Relaxed structures from a DFT study of the aqueous equilibrium [PbF2(H2O)] ⇌ [PbF2(OH)]⁻ + H⁺

They can include metastable forms and fragments. Learned potentials proposed many of the starting structures.

A dissolved species (2 F, 2 H, 1 O and 1 Pb atoms, singlet), relaxed in B3LYP-D4 in a continuum of water:
6
pbc="F F F"
Pb -0.027 0.764 -1.302
F -0.225 2.286 0.284
F 2.115 0.548 -0.81
O -0.365 -0.898 0.599
H -1.281 -0.887 0.925
H -0.217 -1.813 0.303

A dissolved species (2 F, 4 H, 2 O and 1 Pb atoms, singlet), relaxed in B3LYP-D4 in a continuum of water:
9
pbc="F F F"
Pb 0.541 -0.321 -0.255
F -1.209 -0.739 1.04
F -0.08 1.802 -0.392
O -1.307 -0.576 -2.159
O 1.662 0.598 1.993
H 1.852 -0.13 2.607
H -0.956 -0.292 -3.019
H 1.039 1.168 2.473
H -1.541 -1.509 -2.288

A dissolved species (2 F and 1 Pb atoms, singlet), relaxed in B3LYP-D4 in a continuum of water:
3
pbc="F F F"
Pb -0.847 -0.24 -0.542
F 0.716 -1.385 0.48
F 0.131 1.625 0.062

A dissolved species (2 F, 4 H, 2 O and 1 Pb atoms, singlet), relaxed in B3LYP-D4 in a continuum of water:
9
pbc="F F F"
Pb 0.284 0.431 -0.159
F 0.811 -1.712 0.051
F -1.778 0.004 0.533
O -0.755 -0.431 -2.468
O 0.75 0.393 2.475
H -0.08 -0.46 -3.165
H -1.415 0.204 -2.794
H 1.704 0.337 2.648
H 0.478 1.234 2.879

A dissolved species (2 F, 4 H, 2 O and 1 Pb atoms, singlet), relaxed in B3LYP-D4 in a continuum of water:
9
pbc="F F F"
Pb -0.605 0.168 0.255
F 1.141 1.199 -0.643
F 0.464 -1.767 0.108
O 0.819 0.301 2.511
O -1.105 -0.409 -2.308
H 0.821 1.207 2.861
H -1.55 0.335 -2.745
H -1.738 -1.143 -2.372
H 1.754 0.106 2.334

A dissolved species (2 F, 4 H, 2 O and 1 Pb atoms, singlet), relaxed in B3LYP-D4 in a continuum of water:
9
pbc="F F F"
Pb 0.224 -0.064 0.528
F 0.101 1.188 -1.297
F -1.124 -1.558 -0.403
O -2.094 1.168 1.034
O 2.06 -1.324 -0.952
H -2.489 0.813 1.847
H 2.801 -1.627 -0.402
H -1.939 2.107 1.228
H 2.462 -0.703 -1.582

A dissolved species with 12 outer waters (2 F, 26 H, 13 O and 1 Pb atoms, singlet), relaxed in B3LYP-D4 in a continuum of water:
42
pbc="F F F"
Pb -0.767 1.599 -3.363
F -0.688 2.901 -1.543
F 1.342 0.845 -2.976
O -1.439 -0.037 -1.739
H -2.39 0.073 -1.461
H -1.304 -0.997 -1.945
O 1.566 3.681 2.064
H 2.392 3.459 1.566
H 1.753 3.436 2.983
O -0.867 -2.657 -2.078
H -0.599 -2.83 -1.141
H -1.534 -3.322 -2.304
O 1.593 -1.844 -3.18
H 1.499 -0.863 -3.161
H 0.706 -2.18 -2.934
O 0.125 -2.668 0.455
H 1.053 -2.436 0.165
H 0.209 -3.46 1.007
O -3.965 0.343 -0.926
H -3.942 0.056 0.025
H -4.597 -0.252 -1.357
O 2.513 -1.92 -0.526
H 2.485 -0.941 -0.391
H 2.294 -2.008 -1.483
O 2.261 0.826 -0.481
H 1.445 1.084 0.014
H 1.983 0.876 -1.429
O 0.005 1.813 0.745
H -0.309 2.256 -0.085
H 0.468 2.505 1.275
O -0.968 -0.498 1.803
H -0.613 0.33 1.396
H -0.566 -1.252 1.31
O 3.684 2.966 0.449
H 3.261 2.159 0.057
H 4.48 2.644 0.898
O -3.676 -0.355 1.685
H -4.034 -1.227 1.912
H -2.689 -0.456 1.741
O -0.37 -0.616 4.489
H -1.215 -0.463 4.937
H -0.587 -0.571 3.526

A dissolved species with 12 outer waters (2 F, 28 H, 14 O and 1 Pb atoms, singlet), relaxed in B3LYP-D4 in a continuum of water:
45
pbc="F F F"
Pb 0.857 -0.495 0.227
F 0.97 -2.689 -0.417
F -1.314 -0.859 0.645
O 0.107 -0.205 -2.173
O 1.177 -1.609 2.757
H 0.865 -0.379 -2.793
H -0.174 0.738 -2.335
H 1.023 -2.565 2.529
H 2.116 -1.55 2.991
O -0.22 2.404 2.157
H -0.838 1.687 2.476
H 0.67 2.022 2.18
O -1.513 -2.245 -3.066
H -2.208 -1.898 -3.646
H -1.039 -1.448 -2.725
O -0.666 2.34 -2.578
H -0.946 2.695 -1.69
H 0.09 2.885 -2.844
O 2.095 -0.907 -3.879
H 1.657 -1.753 -4.161
H 2.133 -0.36 -4.678
O 0.601 -4.069 1.791
H 0.743 -3.678 0.892
H 1.279 -4.755 1.884
O 1.969 -4.406 -2.146
H 1.641 -3.747 -1.483
H 2.93 -4.282 -2.17
O -0.722 4.969 3.004
H 0.096 5.375 3.331
H -0.476 4.041 2.771
O -1.524 3.162 -0.178
H -0.993 2.841 0.586
H -1.612 4.129 -0.018
O 0.768 -3.243 -4.354
H -0.095 -2.959 -3.972
H 1.205 -3.737 -3.619
O -1.956 0.482 2.83
H -1.548 -0.019 3.573
H -1.787 -0.074 2.027
O -1.697 5.841 0.586
H -1.303 5.632 1.47
H -1.046 6.409 0.148
O -0.521 -0.865 4.787
H -0.924 -1.662 5.164
H 0.127 -1.196 4.119

A dissolved species with 12 outer waters (2 F, 32 H, 16 O and 1 Pb atoms, singlet), relaxed in B3LYP-D4 in a continuum of water:
51
pbc="F F F"
Pb 0.828 -0.279 0.407
F 1.435 -0.67 -1.796
F -1.02 0.774 -0.414
O -0.612 -2.538 0.094
O 1.823 2.128 0.092
O -1.098 -1.24 2.466
O 3.992 -1.068 -1.104
H 0.086 -3.236 0.211
H -0.982 -2.363 0.987
H 1.536 2.627 0.899
H 2.804 2.045 0.111
H -1.832 -0.617 2.693
H -0.72 -1.521 3.313
H 4.246 -0.17 -0.796
H 3.086 -0.947 -1.475
O 3.463 -2.619 1.065
H 3.174 -2.021 1.77
H 3.673 -2.025 0.295
O -4.539 1.201 -3.139
H -5.408 1.44 -2.785
H -4.11 0.68 -2.418
O -4.938 -0.152 1.045
H -5.3 -1.04 1.187
H -4.368 -0.229 0.234
O 4.484 1.595 -0.365
H 4.537 1.95 -1.291
H 5.28 1.907 0.09
O 4.26 2.306 -2.978
H 3.276 2.164 -2.966
H 4.378 3.238 -3.216
O -1.747 2.518 1.469
H -1.495 1.922 0.724
H -2.239 1.926 2.079
O 0.709 3.358 2.256
H 0.954 2.919 3.085
H -0.215 3.046 2.06
O -3.332 -0.25 -1.139
H -3.133 -1.18 -1.407
H -2.455 0.132 -0.878
O 1.432 -4.282 0.319
H 2.181 -3.704 0.619
H 1.346 -4.964 1.002
O -2.561 -2.817 -1.782
H -3.181 -3.51 -1.508
H -1.847 -2.821 -1.096
O -3.113 0.553 2.902
H -3.846 0.286 2.283
H -3.518 0.64 3.778
O 1.582 1.838 -2.689
H 1.525 2.202 -1.782
H 1.518 0.868 -2.515

A dissolved species (2 F, 1 H, 1 O and 1 Pb atoms, charge -1, singlet), relaxed in B3LYP-D4 in a continuum of water:
5
pbc="F F F"
Pb 0.546 -0.161 -0.96
F -1.47 0.678 -1.455
F -0.463 -2.03 -0.221
O 0.28 0.805 1.07
H 1.108 0.707 1.566

A dissolved species (2 F, 1 H, 1 O and 1 Pb atoms, charge -1, singlet), relaxed in B3LYP-D4 in a continuum of water:
5
pbc="F F F"
Pb 0.681 -0.802 -0.358
F 1.367 1.233 -1.027
F -1.025 -0.642 -1.801
O -0.713 0.145 1.153
H -0.311 0.066 2.033

A dissolved species with 12 outer waters (2 F, 25 H, 13 O and 1 Pb atoms, charge -1, singlet), relaxed in B3LYP-D4 in a continuum of water:
41
pbc="F F F"
Pb -0.604 -2.695 0.882
F 1.239 -1.794 -0.233
F -2.027 -2.089 -0.806
O -1.002 -0.654 1.748
H -0.323 -0.47 2.429
O -3.577 -0.053 2.18
H -3.99 -0.559 1.443
H -2.608 -0.284 2.104
O -3.452 2.447 1.106
H -3.315 3.088 1.819
H -3.56 1.57 1.562
O -4.473 -1.452 -0.066
H -3.572 -1.725 -0.378
H -4.941 -2.283 0.107
O 2.595 0.071 1.108
H 2.153 0.91 0.836
H 2.106 -0.635 0.621
O -0.878 -1.989 -3.221
H -0.246 -1.254 -3.064
H -1.376 -2.038 -2.37
O 1.274 -0.262 3.512
H 1.824 -0.117 2.703
H 1.313 0.578 3.993
O 0.987 -0.093 -2.3
H 1.848 -0.08 -2.743
H 1.118 -0.678 -1.517
O -1.09 1.357 0.005
H -1.864 1.866 0.329
H -1.032 0.582 0.639
O 1.338 2.399 0.271
H 1.317 3.114 0.924
H 0.39 2.089 0.17
O 2.989 2.699 -1.909
H 3.421 3.563 -1.847
H 2.355 2.674 -1.152
O 1.206 -3.685 -2.249
H 1.38 -3.08 -1.499
H 0.465 -3.235 -2.709
O 4.553 0.558 -0.925
H 4.086 1.322 -1.331
H 3.972 0.317 -0.172

A dissolved species with 12 outer waters (2 F, 29 H, 15 O and 1 Pb atoms, charge -1, singlet), relaxed in B3LYP-D4 in a continuum of water:
47
pbc="F F F"
Pb 0.728 -1.049 -1.247
F 1.936 1.034 -0.758
F -0.694 0.103 -2.56
O -0.628 -0.463 0.499
H -0.173 -0.783 1.3
O -1.121 -3.035 -1.6
H -0.681 -3.716 -1.031
H -1.861 -2.676 -1.049
O 3.061 0.134 1.462
H 2.678 0.495 0.623
H 3.781 -0.45 1.18
O -0.147 1.185 3.953
H -0.89 1.027 4.554
H -0.56 1.518 3.11
O -1.515 -3.526 -4.263
H -2.074 -4.312 -4.348
H -1.414 -3.393 -3.29
O 0.531 3.22 -0.223
H 1.11 3.944 -0.552
H 1.057 2.397 -0.386
O -1.53 2.519 -1.965
H -0.834 2.854 -1.354
H -1.215 1.61 -2.211
O -2.871 -1.74 0.051
H -2.038 -1.229 0.313
H -3.116 -2.252 0.835
O -1.198 1.911 1.566
H -1.018 1.04 1.104
H -0.639 2.548 1.078
O -3.892 2.07 -0.656
H -3.037 2.246 -1.125
H -4.564 2.104 -1.352
O 2.392 4.944 -1.398
H 2.991 5.372 -0.767
H 2.881 4.143 -1.714
O 0.24 -4.698 0.08
H -0.098 -5.6 0.181
H 0.096 -4.267 0.962
O 3.479 2.562 -2.252
H 2.949 1.933 -1.698
H 4.402 2.404 -2.004
O -0.221 -3.444 2.462
H 0.259 -2.592 2.621
H 0.001 -4.003 3.222
O 1.05 -1.081 2.909
H 1.793 -0.695 2.387
H 0.615 -0.311 3.349

A dissolved species (2 F, 2 H, 1 O and 1 Pb atoms, singlet), relaxed in B3LYP-D4 in a continuum of water:
6
pbc="F F F"
Pb 1.114 -0.134 -1.01
F -0.595 0.655 -2.165
F 1.374 1.843 -0.065
O -0.613 -0.482 0.83
H -0.181 -0.567 1.697
H -1.1 -1.315 0.712

A dissolved species (2 F, 4 H, 2 O and 1 Pb atoms, singlet), relaxed in B3LYP-D4 in a continuum of water:
9
pbc="F F F"
Pb -0.604 0.057 0.312
F 1.337 1.091 0.583
F 0.239 -1.067 -1.405
O -0.896 2.04 -1.444
O 0.671 -1.847 1.689
H -1.577 1.841 -2.107
H -0.079 2.148 -1.957
H 0.147 -2.665 1.705
H 0.762 -1.598 2.624

A dissolved species (2 F, 2 H, 1 O and 1 Pb atoms, singlet), relaxed in B3LYP-D4 in a continuum of water:
6
pbc="F F F"
Pb 0.213 0.914 1.185
F -0.072 2.207 -0.582
F 2.256 0.438 0.496
O -0.493 -0.94 -0.407
H -0.501 -1.808 0.032
H -1.403 -0.812 -0.723

A dissolved species with 12 outer waters (2 F, 28 H, 14 O and 1 Pb atoms, singlet), relaxed in B3LYP-D4 in a continuum of water:
45
pbc="F F F"
Pb -0.467 2.448 -0.273
F 1.716 2.972 -0.192
F 0.063 0.626 -1.541
O -0.269 3.479 -2.689
O 0.23 0.859 1.651
H -1.072 3.103 -3.141
H -0.416 4.437 -2.657
H -0.486 0.198 1.823
H 0.33 1.415 2.466
O -1.683 -1.057 1.834
H -2.417 -1.046 2.467
H -1.277 -1.969 1.884
O 2.74 3.54 2.139
H 2.378 3.358 1.23
H 2.891 4.496 2.17
O 2.174 -3.06 1.959
H 2.481 -3.136 2.874
H 2.35 -2.114 1.703
O -3.645 1.111 -1.587
H -3.604 1.718 -0.833
H -3.084 0.339 -1.321
O 1.644 -3.409 -1.839
H 0.683 -3.479 -1.617
H 1.711 -3.708 -2.758
O -1.947 -0.959 -0.917
H -1.151 -0.43 -1.179
H -1.94 -0.941 0.069
O -0.534 -3.476 1.705
H -0.677 -3.616 0.742
H 0.441 -3.346 1.805
O -2.42 2.241 -3.76
H -3.075 2.796 -4.21
H -2.897 1.851 -2.983
O 2.595 -0.504 1.163
H 2.578 -0.586 0.177
H 1.769 -0.009 1.372
O 2.347 -0.733 -1.561
H 1.499 -0.231 -1.606
H 2.095 -1.676 -1.693
O 0.774 2.533 3.721
H 1.489 2.992 3.207
H 0.09 3.206 3.86
O -0.99 -3.509 -1.06
H -1.606 -4.116 -1.498
H -1.409 -2.61 -1.105

A dissolved species with 12 outer waters (2 F, 26 H, 13 O and 1 Pb atoms, singlet), relaxed in B3LYP-D4 in a continuum of water:
42
pbc="F F F"
Pb 1.98 -2.624 -1.541
F 0.285 -2.409 -3.024
F 2.799 -0.572 -2.058
O 0.49 -1.398 -0.103
H 0.952 -0.858 0.587
H -0.177 -1.973 0.356
O -0.582 0.045 -3.736
H -0.231 -0.851 -3.529
H 0.034 0.659 -3.267
O -2.785 -0.819 2.141
H -2.635 -0.115 1.46
H -2.324 -0.504 2.934
O 1.71 1.734 3.803
H 1.168 2.462 3.41
H 1.149 1.342 4.489
O -1.49 -2.875 0.965
H -1.997 -2.186 1.474
H -1.31 -3.599 1.584
O 4.157 0.448 -0.006
H 4.871 -0.166 0.225
H 3.724 0.052 -0.802
O -2.079 -2.979 -1.79
H -1.21 -2.832 -2.228
H -1.876 -3.037 -0.832
O 0.323 3.684 2.437
H -0.574 3.861 2.76
H 0.2 3.18 1.594
O 1.244 1.595 -2.363
H 1.845 0.829 -2.217
H 0.87 1.798 -1.475
O 1.868 0.267 1.487
H 1.877 0.707 2.371
H 2.764 0.369 1.084
O 0.205 2.073 0.201
H 0.777 1.398 0.641
H -0.698 1.674 0.179
O -2.348 1.011 0.152
H -2.993 1.735 0.174
H -2.522 0.528 -0.709
O -2.784 -0.305 -2.131
H -2.647 -1.268 -1.961
H -2.032 -0.081 -2.735

A dissolved species with 12 outer waters (2 F, 32 H, 16 O and 1 Pb atoms, singlet), relaxed in B3LYP-D4 in a continuum of water:
51
pbc="F F F"
Pb 0.414 0.229 -1.406
F 1.819 0.721 0.328
F 2.212 0.856 -2.835
O -0.125 2.815 -0.986
O -0.871 -1.311 0.416
H -0.868 2.735 -0.336
H -0.503 3.146 -1.839
H -0.278 -1.547 1.172
H -1.649 -0.872 0.84
O 1.709 -2.105 -1.439
H 2.144 -2.105 -2.326
H 1.009 -2.794 -1.433
O -1.76 2.538 1.173
H -0.919 2.398 1.666
H -2.255 1.703 1.329
O 0.772 -2.133 2.479
H 0.57 -3.085 2.325
H 1.632 -1.972 2.016
O 1.27 2.482 -4.652
H 1.647 1.844 -3.988
H 1.077 1.947 -5.437
O -0.592 0.033 3.67
H -0.091 -0.735 3.318
H -0.127 0.817 3.316
O -0.478 -3.69 -0.793
H -1.173 -4.046 -1.366
H -0.834 -2.845 -0.418
O 3.024 -1.469 -3.748
H 2.754 -0.545 -3.501
H 2.592 -1.644 -4.597
O 2.999 -1.555 0.967
H 2.695 -1.972 0.132
H 2.687 -0.628 0.833
O -0.898 3.632 -3.47
H -1.704 3.197 -3.788
H -0.156 3.197 -3.964
O 0.101 -4.724 1.723
H -0.098 -4.49 0.786
H 0.862 -5.322 1.678
O 0.796 2.144 2.295
H 1.183 1.566 1.589
H 1.041 3.046 1.994
O -2.713 0.038 1.898
H -3.579 -0.288 2.236
H -2.077 0.009 2.654
O -5.158 -0.877 2.836
H -5.455 -1.676 2.373
H -5.874 -0.237 2.698
O 1.407 4.403 0.71
H 0.935 5.237 0.854
H 0.886 3.932 0.017

A dissolved species (2 F, 1 H, 1 O and 1 Pb atoms, charge -1, singlet), relaxed in B3LYP-D4 in a continuum of water:
5
pbc="F F F"
Pb -1.061 -0.309 -0.621
F 0.475 -1.926 -0.356
F 0.492 0.887 -1.719
O -0.437 0.651 1.328
H 0.532 0.698 1.368

A dissolved species with 12 outer waters (2 F, 25 H, 13 O and 1 Pb atoms, charge -1, singlet), relaxed in B3LYP-D4 in a continuum of water:
41
pbc="F F F"
Pb -2.112 -0.234 -1.63
F -0.76 -2.023 -1.138
F -0.448 0.557 -2.989
O -1.238 0.881 0.115
H -0.26 0.936 0.118
O 0.423 2.553 2.657
H 0.895 2.192 1.874
H -0.249 1.865 2.846
O -3.681 2.497 2.697
H -3.058 2.921 2.053
H -3.7 3.094 3.459
O 0.435 -3.496 -2.947
H -0.056 -2.991 -2.248
H -0.226 -4.076 -3.353
O -1.635 0.528 2.707
H -1.516 0.596 1.709
H -2.415 1.096 2.885
O 1.023 -1.2 -4.39
H 0.827 -2.064 -3.956
H 0.445 -0.557 -3.915
O 1.851 1.681 -2.23
H 0.975 1.316 -2.503
H 2.496 1.044 -2.614
O 3.422 -0.291 -3.462
H 3.761 -0.928 -2.815
H 2.591 -0.703 -3.818
O 1.616 1.311 0.463
H 1.965 0.417 0.691
H 1.782 1.444 -0.503
O 2.502 -1.196 1.195
H 2.857 -1.175 2.096
H 1.692 -1.772 1.249
O -1.501 -2.112 3.219
H -2.368 -2.516 3.068
H -1.639 -1.138 3.071
O -1.788 3.383 0.896
H -1.642 2.474 0.502
H -1.036 3.446 1.518
O 0.284 -2.749 1.185
H -0.366 -2.535 1.895
H -0.149 -2.478 0.339

A dissolved species with 12 outer waters (2 F, 29 H, 15 O and 1 Pb atoms, charge -1, singlet), relaxed in B3LYP-D4 in a continuum of water:
47
pbc="F F F"
Pb -0.445 0.199 0.579
F 0.93 -1.565 1.167
F -1.209 0.134 2.771
O -2.158 -1.197 -0.013
O 0.35 -0.617 -2.794
O 0.225 3.552 1.684
H -1.896 -2.133 -0.136
H -0.622 -0.468 -2.716
H 0.548 -1.399 -2.223
H 0.154 3.078 2.546
H -0.64 3.398 1.24
O 3.197 -0.152 1.509
H 2.393 -0.717 1.441
H 2.878 0.753 1.274
O 2.123 1.247 -2.036
H 1.413 0.609 -2.323
H 2.29 1.817 -2.801
O -4.597 -0.622 0.758
H -5.074 -0.354 -0.042
H -3.681 -0.9 0.438
O 4.162 -0.437 -1.085
H 3.505 0.158 -1.512
H 3.909 -0.403 -0.13
O 1.035 -2.746 -1.18
H 1.085 -2.338 -0.279
H 1.967 -2.941 -1.441
O 0.07 2.056 4.021
H -0.517 2.434 4.691
H -0.438 1.301 3.625
O -2.277 3.133 0.502
H -2.232 2.677 -0.352
H -2.76 2.506 1.103
O -3.495 1.432 2.248
H -2.689 0.949 2.547
H -3.989 0.757 1.724
O 3.695 -3.004 -1.847
H 3.848 -3.072 -2.801
H 3.908 -2.06 -1.616
O -1.37 -3.947 -0.659
H -1.842 -4.16 -1.478
H -0.476 -3.648 -0.951
O 2.413 2.318 0.537
H 1.593 2.743 0.888
H 2.2 2.017 -0.373
O -2.401 -0.325 -2.504
H -2.708 0.592 -2.449
H -2.377 -0.653 -1.552
